Relaxed point defects in Li2Mn2O3 (R-3m)

Each is one defect in a periodic cell, named by the atoms that it adds and removes. Nearby atoms may have rearranged, and its site needn't be the most stable one. Unless it was free, the lattice is the bulk crystal's, which may come from another functional.

One O vacancy (Li32Mn32O47), relaxed in r2SCAN+U:
111
Lattice="6.3451 -3.6446 -7.85 6.3451 3.6446 7.85 0 -18.1714 -15.724" pbc="T T T"
Li 6.345 -18.188 -18.961
O 4.758 -19.091 -18.317
O 7.932 -19.091 -18.317
O 6.345 -16.372 -18.312
Mn 4.756 -17.289 -17.005
Mn 7.935 -17.289 -17.005
Mn 6.345 -14.571 -16.997
O 4.76 -15.453 -15.717
O 7.93 -15.453 -15.717
O 6.345 -12.73 -15.71
Mn 3.173 -16.33 -14.439
Mn 6.345 -16.335 -14.44
Mn 9.517 -16.33 -14.439
Mn 4.758 -13.612 -14.432
Mn 7.932 -13.612 -14.432
O 3.173 -14.534 -13.121
O 6.345 -14.533 -13.123
O 9.517 -14.534 -13.121
O 4.759 -11.811 -13.117
O 7.932 -11.811 -13.117
Li 1.582 -15.438 -12.486
Li 4.76 -15.437 -12.482
Li 7.93 -15.437 -12.482
Li 11.108 -15.438 -12.486
Li 3.174 -12.718 -12.473
Li 6.345 -12.715 -12.476
Li 9.516 -12.718 -12.473
Li 3.174 -14.54 -11.105
Li 6.345 -14.538 -11.11
Li 9.516 -14.54 -11.105
Li 1.588 -11.82 -11.105
Li 4.758 -11.824 -11.099
Li 7.932 -11.824 -11.099
Li 11.102 -11.82 -11.105
Li 6.345 -9.096 -11.097
O 4.764 -15.443 -10.459
O 7.927 -15.443 -10.459
O 3.179 -12.73 -10.451
O 6.345 -12.723 -10.462
O 9.511 -12.73 -10.451
O 4.758 -10.002 -10.456
O 7.932 -10.002 -10.456
O 6.345 -7.274 -10.438
Mn 4.789 -13.667 -9.129
Mn 7.902 -13.667 -9.129
Mn 3.173 -10.926 -9.147
Mn 6.345 -10.925 -9.146
Mn 9.517 -10.926 -9.147
Mn 4.76 -8.204 -9.14
Mn 7.93 -8.204 -9.14
Mn 6.345 -5.445 -9.112
O 4.756 -11.803 -7.867
O 7.934 -11.803 -7.867
O 3.17 -9.086 -7.861
O 6.345 -9.086 -7.861
O 9.52 -9.086 -7.861
O 4.755 -6.372 -7.856
O 7.935 -6.372 -7.856
Mn 6.345 -12.726 -6.609
Mn 4.76 -9.969 -6.582
Mn 7.93 -9.969 -6.582
Mn 3.174 -7.247 -6.574
Mn 6.345 -7.246 -6.577
Mn 9.516 -7.247 -6.574
Mn 4.794 -4.504 -6.599
Mn 7.897 -4.504 -6.599
O 6.345 -10.898 -5.284
O 4.758 -8.169 -5.266
O 7.932 -8.169 -5.266
O 3.18 -5.443 -5.272
O 6.345 -5.449 -5.259
O 9.51 -5.443 -5.272
O 4.765 -2.73 -5.264
O 7.926 -2.73 -5.264
Li 6.345 -9.075 -4.627
Li 1.588 -6.351 -4.617
Li 11.102 -6.351 -4.617
Li 4.758 -6.347 -4.625
Li 7.932 -6.347 -4.625
Li 3.178 -3.634 -4.619
Li 6.345 -3.636 -4.613
Li 9.513 -3.634 -4.619
Li 3.175 -5.454 -3.249
Li 6.345 -5.459 -3.245
Li 9.516 -5.454 -3.249
Li 1.584 -2.734 -3.236
Li 4.76 -2.735 -3.24
Li 7.93 -2.735 -3.24
Li 11.107 -2.734 -3.236
O 4.758 -6.361 -2.605
O 7.932 -6.361 -2.605
O 3.174 -3.638 -2.602
O 6.345 -3.64 -2.599
O 9.516 -3.638 -2.602
Mn 4.759 -4.561 -1.29
Mn 7.932 -4.561 -1.29
Mn 3.174 -1.844 -1.282
Mn 6.345 -1.837 -1.283
Mn 9.516 -1.844 -1.282
O 4.76 -2.72 -0.005
O 7.93 -2.72 -0.005
O 3.157 -0.001 0
O 6.345 -0.001 0.002
O 9.533 -0.001 0
Mn 6.345 -3.602 1.276
Mn 4.754 -0.884 1.284
Mn 7.936 -0.884 1.284
O 6.345 -1.8 2.59
O 4.757 0.918 2.595
O 7.933 0.918 2.595
Li 6.345 0.016 3.238
